Relaxed point defects in Nd3S2Br5 (Pnma)

Each is one defect in a periodic cell, named by the atoms that it adds and removes. Nearby atoms may have rearranged, and its site needn't be the most stable one. Unless it was free, the lattice is the bulk crystal's, which may come from another functional.

Ce in place of one Nd atom (Br40CeNd23S16, charge +1), loosely relaxed in r2SCAN+rVV10:
80
Lattice="-7.2172 0 6.8323 -7.2172 0 -6.8323 0 -22.4695 0" pbc="T T T"
Ce -6.887 -16.848 -6.378
Br -7.079 -8.583 -5.818
Br -7.081 -2.65 -5.817
S -8.397 -18.517 -4.775
S -8.397 -15.183 -4.774
Br -8.556 -21.976 -4.54
Br -8.548 -11.719 -4.535
Br -8.435 -5.617 -4.333
Nd -6.345 -20.186 -3.777
Nd -6.34 -13.511 -3.776
Nd -8.086 -8.907 -3.048
Nd -11.16 -5.617 -3.04
Nd -3.944 -5.617 -3.039
Nd -8.088 -2.324 -3.049
Br -3.733 -19.763 -2.451
Br -5.987 -16.858 -2.515
Br -10.956 -19.755 -2.411
Br -3.733 -13.951 -2.44
Br -10.938 -13.932 -2.423
Br -5.905 -10.797 -2.303
Br -5.909 -0.434 -2.307
S -6.013 -7.324 -2.09
S -6.015 -3.909 -2.092
S -9.619 -7.321 -1.328
S -2.4 -7.327 -1.33
S -9.62 -3.91 -1.327
S -2.401 -3.91 -1.329
Br -9.514 -10.799 -1.124
Br -2.308 -10.806 -1.131
Br -9.525 -0.43 -1.134
Br -2.301 -0.428 -1.132
Br -7.352 -19.775 -1.021
Br -7.346 -13.929 -1.024
Br -2.346 -16.86 -0.888
Br -9.619 -16.846 -0.881
Nd -11.689 -8.909 -0.369
Nd -4.473 -8.907 -0.367
Nd -7.543 -5.616 -0.378
Nd -11.69 -2.324 -0.368
Nd -4.472 -2.324 -0.371
Nd -2.754 -20.167 0.334
Nd -2.76 -13.518 0.347
Nd -9.943 -20.176 0.354
Nd -6.88 -16.852 0.381
Nd -9.935 -13.531 0.351
Br -12.04 -5.618 0.908
Br -4.815 -5.619 0.906
Br -7.078 -8.565 1.013
Br -7.077 -2.67 1.011
Br -12.142 -21.987 1.115
Br -4.924 -22.012 1.099
Br -12.133 -11.717 1.118
Br -4.933 -11.688 1.113
S -4.807 -18.551 1.343
S -12.076 -18.521 1.282
S -12.076 -15.179 1.286
S -4.802 -15.153 1.34
S -8.419 -18.557 2.085
S -8.422 -15.151 2.086
Br -8.538 -22.022 2.282
Br -8.536 -11.692 2.292
Br -10.692 -8.57 2.404
Br -3.475 -8.572 2.407
Br -10.696 -2.665 2.404
Br -3.474 -2.664 2.405
Br -8.437 -5.616 2.502
Nd -6.347 -20.196 3.038
Nd -10.481 -16.856 3.029
Nd -3.296 -16.851 3.066
Nd -6.347 -13.528 3.053
Nd -8.084 -8.914 3.78
Nd -8.086 -2.325 3.779
Br -5.997 -16.825 4.425
Br -5.911 -0.432 4.543
Br -5.911 -10.805 4.55
S -6.013 -7.325 4.742
S -6.012 -3.91 4.744
Br -7.349 -19.767 5.824
Br -7.36 -13.93 5.84
Nd -7.545 -5.618 6.452

Ce in place of one Nd atom (Br40CeNd23S16, charge -1, atomic moments summing to 1.6 μB), loosely relaxed in r2SCAN+rVV10:
80
Lattice="-7.2172 0 6.8323 -7.2172 0 -6.8323 0 -22.4695 0" pbc="T T T"
Ce -6.869 -16.854 -6.418
Br -7.072 -8.544 -5.814
Br -7.07 -2.687 -5.82
S -8.452 -18.589 -4.71
S -8.451 -15.12 -4.709
Br -8.524 -22.046 -4.553
Br -8.525 -11.661 -4.535
Br -8.446 -5.613 -4.338
Nd -6.343 -20.153 -3.806
Nd -6.341 -13.56 -3.805
Nd -8.089 -8.919 -3.038
Nd -11.164 -5.615 -3.027
Nd -3.945 -5.616 -3.032
Nd -8.091 -2.316 -3.043
Br -6.005 -16.853 -2.535
Br -10.976 -19.805 -2.392
Br -3.746 -19.804 -2.395
Br -10.972 -13.899 -2.388
Br -3.745 -13.901 -2.384
Br -5.9 -10.779 -2.292
Br -5.905 -0.454 -2.295
S -6.014 -7.319 -2.103
S -6.011 -3.914 -2.104
S -9.624 -7.316 -1.328
S -2.406 -7.316 -1.324
S -9.623 -3.916 -1.329
S -2.406 -3.917 -1.326
Br -9.504 -10.776 -1.113
Br -2.295 -10.774 -1.109
Br -9.513 -0.451 -1.132
Br -2.298 -0.455 -1.131
Br -7.36 -19.796 -1.028
Br -7.36 -13.91 -1.028
Br -9.606 -16.855 -0.923
Br -2.42 -16.856 -0.912
Nd -11.694 -8.914 -0.385
Nd -4.48 -8.912 -0.378
Nd -7.547 -5.613 -0.405
Nd -11.693 -2.316 -0.393
Nd -4.478 -2.316 -0.384
Nd -9.951 -20.159 0.381
Nd -2.742 -20.154 0.375
Nd -6.888 -16.851 0.368
Nd -9.951 -13.536 0.384
Nd -2.746 -13.544 0.386
Br -12.039 -5.618 0.905
Br -4.828 -5.618 0.909
Br -7.076 -8.551 1.019
Br -7.074 -2.677 1.011
Br -12.131 -22.044 1.11
Br -4.921 -22.031 1.118
Br -12.138 -11.658 1.116
Br -4.928 -11.672 1.126
S -11.99 -18.577 1.343
S -4.819 -18.56 1.31
S -11.983 -15.125 1.336
S -4.817 -15.145 1.314
S -8.405 -18.554 2.088
S -8.407 -15.148 2.088
Br -8.523 -22.032 2.291
Br -8.528 -11.676 2.315
Br -10.687 -8.548 2.397
Br -3.472 -8.548 2.398
Br -10.691 -2.681 2.394
Br -3.474 -2.682 2.393
Br -8.447 -5.609 2.486
Nd -6.343 -20.151 3.04
Nd -10.479 -16.852 3.03
Nd -3.273 -16.854 3.019
Nd -6.342 -13.561 3.05
Nd -8.09 -8.92 3.793
Nd -8.092 -2.318 3.786
Br -5.993 -16.846 4.293
Br -5.9 -10.776 4.532
Br -5.905 -0.458 4.523
S -6.021 -7.315 4.731
S -6.021 -3.918 4.728
Br -7.364 -19.822 5.811
Br -7.368 -13.885 5.82
Nd -7.545 -5.615 6.44

Ce in place of one Nd atom (Br40CeNd23S16, charge -3, atomic moments summing to 1.6 μB), loosely relaxed in r2SCAN+rVV10:
80
Lattice="-7.2172 0 6.8323 -7.2172 0 -6.8323 0 -22.4695 0" pbc="T T T"
Nd -6.908 -16.859 -6.392
Br -7.069 -8.558 -5.798
Br -7.065 -2.675 -5.813
S -8.47 -18.542 -4.733
S -8.431 -15.143 -4.708
Br -8.584 -22.063 -4.551
Br -8.53 -11.678 -4.52
Br -8.473 -5.606 -4.365
Ce -6.352 -20.149 -3.824
Nd -6.347 -13.57 -3.819
Nd -8.093 -8.916 -3.017
Nd -11.165 -5.625 -2.974
Nd -3.953 -5.627 -3.009
Nd -8.098 -2.335 -3.037
Br -5.986 -16.842 -2.473
Br -10.986 -19.802 -2.394
Br -3.725 -19.781 -2.375
Br -10.977 -13.89 -2.403
Br -3.762 -13.908 -2.377
Br -5.903 -10.785 -2.296
Br -5.903 -0.469 -2.289
S -6.023 -7.315 -2.118
S -6.018 -3.924 -2.11
S -9.616 -7.327 -1.298
S -2.426 -7.312 -1.302
S -9.608 -3.917 -1.304
S -2.431 -3.931 -1.294
Br -9.516 -10.785 -1.103
Br -2.308 -10.785 -1.092
Br -9.508 -0.455 -1.135
Br -2.32 -0.452 -1.125
Br -7.384 -19.794 -0.981
Br -9.602 -16.833 -0.955
Br -7.377 -13.898 -1.026
Br -2.4 -16.838 -0.904
Nd -11.703 -8.898 -0.405
Nd -4.49 -8.901 -0.389
Nd -7.551 -5.627 -0.414
Nd -11.694 -2.338 -0.414
Nd -4.491 -2.338 -0.38
Nd -9.971 -20.141 0.4
Nd -2.747 -20.144 0.413
Nd -6.916 -16.853 0.416
Nd -9.97 -13.561 0.386
Nd -2.757 -13.561 0.416
Br -12.06 -5.616 0.91
Br -4.855 -5.625 0.948
Br -7.071 -8.568 1.044
Br -7.076 -2.674 1.042
Br -12.12 -22.047 1.085
Br -4.943 -22.019 1.113
Br -12.149 -11.688 1.111
Br -4.935 -11.685 1.125
S -4.846 -18.563 1.317
S -11.998 -18.514 1.285
S -12.026 -15.158 1.31
S -4.844 -15.153 1.308
S -8.43 -18.551 2.135
S -8.436 -15.152 2.116
Br -8.55 -22.022 2.298
Br -8.555 -11.696 2.31
Br -10.687 -8.568 2.388
Br -3.463 -8.573 2.4
Br -10.686 -2.678 2.388
Br -3.481 -2.669 2.407
Br -8.468 -5.623 2.484
Nd -6.361 -20.16 3.04
Nd -10.499 -16.853 3.026
Nd -3.289 -16.848 2.982
Nd -6.358 -13.56 3.041
Nd -8.104 -8.905 3.831
Nd -8.105 -2.347 3.835
Br -5.979 -16.832 4.37
Br -5.918 -10.791 4.534
Br -5.93 -0.449 4.525
S -6.026 -7.32 4.719
S -6.024 -3.926 4.724
Br -7.372 -19.795 5.823
Br -7.388 -13.908 5.819
Nd -7.554 -5.626 6.405

Ce in place of one Nd atom (Br40CeNd23S16, charge +1), relaxed in HSE06:
80
Lattice="-7.2172 0 6.8323 -7.2172 0 -6.8323 0 -22.4695 0" pbc="T T T"
Ce -6.874 -16.845 -6.371
Br -7.047 -8.574 -5.794
Br -7.048 -2.66 -5.795
S -8.371 -18.498 -4.806
S -8.371 -15.2 -4.803
Br -8.521 -21.939 -4.564
Br -8.517 -11.755 -4.561
Br -8.461 -5.618 -4.347
Nd -6.341 -20.176 -3.774
Nd -6.336 -13.523 -3.774
Nd -8.089 -8.892 -3.043
Nd -11.17 -5.617 -3.033
Nd -3.952 -5.618 -3.033
Nd -8.09 -2.341 -3.045
Br -5.96 -16.859 -2.504
Br -3.739 -19.751 -2.436
Br -10.969 -19.748 -2.398
Br -3.743 -13.962 -2.424
Br -10.956 -13.936 -2.403
Br -5.943 -10.777 -2.291
Br -5.947 -0.455 -2.293
S -6.019 -7.317 -2.065
S -6.018 -3.916 -2.066
S -9.625 -7.314 -1.353
S -2.407 -7.32 -1.355
S -9.626 -3.917 -1.354
S -2.408 -3.916 -1.355
Br -9.55 -10.786 -1.138
Br -2.344 -10.793 -1.142
Br -9.557 -0.443 -1.146
Br -2.34 -0.443 -1.149
Br -7.381 -19.777 -1.042
Br -7.372 -13.93 -1.041
Br -2.307 -16.864 -0.91
Br -9.592 -16.845 -0.911
Nd -11.685 -8.893 -0.378
Nd -4.469 -8.893 -0.375
Nd -7.553 -5.615 -0.384
Nd -11.686 -2.34 -0.379
Nd -4.468 -2.339 -0.379
Nd -2.759 -20.149 0.345
Nd -9.949 -20.149 0.359
Nd -6.879 -16.856 0.384
Nd -9.942 -13.555 0.359
Nd -2.766 -13.545 0.356
Br -12.064 -5.618 0.919
Br -4.837 -5.619 0.914
Br -7.048 -8.556 1.035
Br -7.045 -2.678 1.033
Br -12.109 -21.96 1.146
Br -4.897 -21.99 1.126
Br -12.103 -11.743 1.148
Br -4.903 -11.713 1.138
S -12.097 -18.509 1.31
S -12.095 -15.191 1.312
S -4.806 -18.545 1.374
S -4.81 -15.16 1.372
S -8.412 -18.556 2.066
S -8.41 -15.154 2.065
Br -8.507 -21.996 2.25
Br -8.501 -11.717 2.26
Br -10.673 -8.559 2.381
Br -3.455 -8.558 2.385
Br -10.676 -2.676 2.381
Br -3.456 -2.676 2.382
Br -8.462 -5.615 2.49
Nd -6.347 -20.182 3.039
Nd -10.473 -16.853 3.009
Nd -3.288 -16.848 3.059
Nd -6.345 -13.537 3.053
Nd -8.086 -8.898 3.786
Nd -8.088 -2.34 3.783
Br -5.974 -16.828 4.46
Br -5.947 -10.782 4.563
Br -5.947 -0.455 4.552
S -6.018 -7.318 4.766
S -6.019 -3.917 4.768
Br -7.373 -19.754 5.815
Br -7.379 -13.938 5.828
Nd -7.555 -5.619 6.444

Ce in place of one Nd atom (Br40CeNd23S16, atomic moments summing to 1 μB), loosely relaxed in HSE06:
80
Lattice="-7.2172 0 6.8323 -7.2172 0 -6.8323 0 -22.4695 0" pbc="T T T"
Ce -6.875 -16.847 -6.47
Br -7.049 -8.547 -5.796
Br -7.05 -2.686 -5.797
S -8.424 -18.565 -4.754
S -8.425 -15.132 -4.751
Br -8.502 -22.004 -4.561
Br -8.499 -11.692 -4.555
Br -8.464 -5.617 -4.348
Nd -6.347 -20.149 -3.79
Nd -6.343 -13.55 -3.789
Nd -8.086 -8.904 -3.043
Nd -11.172 -5.617 -3.029
Nd -3.954 -5.617 -3.029
Nd -8.087 -2.328 -3.046
Br -5.97 -16.858 -2.493
Br -10.989 -19.774 -2.38
Br -3.765 -19.794 -2.385
Br -10.979 -13.917 -2.386
Br -3.766 -13.92 -2.374
Br -5.934 -10.759 -2.276
Br -5.938 -0.473 -2.28
S -6.02 -7.315 -2.065
S -6.02 -3.918 -2.066
S -9.626 -7.313 -1.354
S -2.409 -7.316 -1.354
S -9.627 -3.918 -1.355
S -2.41 -3.919 -1.354
Br -9.543 -10.76 -1.142
Br -2.332 -10.765 -1.142
Br -9.548 -0.469 -1.15
Br -2.328 -0.469 -1.147
Br -7.382 -19.784 -1.04
Br -7.377 -13.92 -1.041
Br -2.415 -16.865 -0.927
Br -9.587 -16.846 -0.927
Nd -11.689 -8.904 -0.377
Nd -4.473 -8.904 -0.374
Nd -7.554 -5.615 -0.39
Nd -11.69 -2.328 -0.378
Nd -4.471 -2.326 -0.379
Nd -9.955 -20.151 0.373
Nd -2.743 -20.14 0.373
Nd -6.877 -16.853 0.387
Nd -9.952 -13.555 0.373
Nd -2.747 -13.55 0.383
Br -12.062 -5.618 0.921
Br -4.845 -5.62 0.921
Br -7.051 -8.547 1.038
Br -7.049 -2.687 1.035
Br -12.107 -22.008 1.136
Br -4.888 -22.005 1.131
Br -12.102 -11.696 1.139
Br -4.894 -11.695 1.142
S -4.807 -18.553 1.349
S -4.805 -15.151 1.346
S -12.003 -18.566 1.365
S -12.001 -15.136 1.369
S -8.41 -18.556 2.06
S -8.412 -15.152 2.06
Br -8.497 -22.008 2.271
Br -8.496 -11.704 2.28
Br -10.667 -8.544 2.382
Br -3.451 -8.544 2.384
Br -10.67 -2.689 2.381
Br -3.452 -2.691 2.38
Br -8.465 -5.614 2.484
Nd -6.344 -20.152 3.03
Nd -10.475 -16.855 3.027
Nd -3.261 -16.85 3.021
Nd -6.344 -13.565 3.04
Nd -8.086 -8.91 3.791
Nd -8.088 -2.328 3.787
Br -5.977 -16.834 4.284
Br -5.933 -0.473 4.549
Br -5.934 -10.763 4.558
S -6.021 -7.316 4.766
S -6.021 -3.919 4.766
Br -7.388 -19.803 5.778
Br -7.397 -13.897 5.787
Nd -7.555 -5.617 6.442

Ce in place of one Nd atom (Br40CeNd23S16, charge -1, atomic moments summing to 1.5 μB), relaxed in HSE06:
80
Lattice="-7.2172 0 6.8323 -7.2172 0 -6.8323 0 -22.4695 0" pbc="T T T"
Ce -6.877 -16.841 -6.422
Br -7.051 -8.536 -5.798
Br -7.052 -2.696 -5.806
S -8.442 -18.568 -4.739
S -8.445 -15.131 -4.733
Br -8.482 -22.016 -4.576
Br -8.489 -11.688 -4.558
Br -8.47 -5.614 -4.356
Nd -6.34 -20.114 -3.82
Nd -6.34 -13.589 -3.812
Nd -8.091 -2.316 -3.05
Nd -8.089 -8.924 -3.043
Nd -11.172 -5.621 -3.03
Nd -3.956 -5.621 -3.032
Br -5.963 -16.848 -2.504
Br -11.001 -19.799 -2.368
Br -3.77 -19.8 -2.376
Br -11.002 -13.905 -2.356
Br -3.769 -13.904 -2.369
Br -5.929 -10.75 -2.261
Br -5.938 -0.481 -2.268
S -6.025 -7.313 -2.07
S -6.023 -3.922 -2.071
S -9.627 -7.314 -1.356
S -2.413 -7.312 -1.354
S -9.628 -3.919 -1.36
S -2.411 -3.924 -1.358
Br -9.546 -0.477 -1.165
Br -2.332 -0.48 -1.16
Br -7.393 -19.788 -1.058
Br -7.399 -13.919 -1.054
Br -9.539 -10.753 -1.144
Br -2.33 -10.751 -1.141
Br -9.582 -16.857 -0.927
Br -2.385 -16.857 -0.941
Nd -11.69 -8.917 -0.378
Nd -4.478 -8.91 -0.379
Nd -7.558 -5.618 -0.397
Nd -11.69 -2.314 -0.383
Nd -4.476 -2.321 -0.386
Nd -9.955 -20.112 0.409
Nd -2.748 -20.122 0.382
Nd -6.877 -16.848 0.388
Nd -9.954 -13.584 0.421
Nd -2.751 -13.572 0.389
Br -12.061 -5.619 0.918
Br -4.85 -5.62 0.919
Br -7.053 -8.542 1.039
Br -7.052 -2.69 1.029
Br -12.089 -22.022 1.137
Br -4.878 -22.009 1.144
Br -12.094 -11.68 1.141
Br -4.887 -11.695 1.148
S -12.011 -18.557 1.346
S -4.803 -18.545 1.327
S -4.801 -15.158 1.324
S -12.011 -15.144 1.35
S -8.391 -18.54 2.075
S -8.387 -15.166 2.08
Br -8.485 -22.011 2.271
Br -8.487 -11.695 2.294
Br -10.667 -8.536 2.384
Br -3.454 -8.539 2.382
Br -10.673 -2.695 2.382
Br -3.457 -2.695 2.377
Br -8.467 -5.611 2.48
Nd -6.344 -20.118 3.02
Nd -10.47 -16.848 2.984
Nd -3.26 -16.85 3.01
Nd -6.342 -13.589 3.026
Nd -8.09 -8.92 3.795
Nd -8.091 -2.323 3.786
Br -5.953 -16.844 4.335
Br -5.934 -10.752 4.566
Br -5.94 -0.48 4.561
S -6.022 -7.316 4.761
S -6.02 -3.919 4.762
Br -7.397 -19.811 5.786
Br -7.4 -13.896 5.791
Nd -7.553 -5.619 6.437
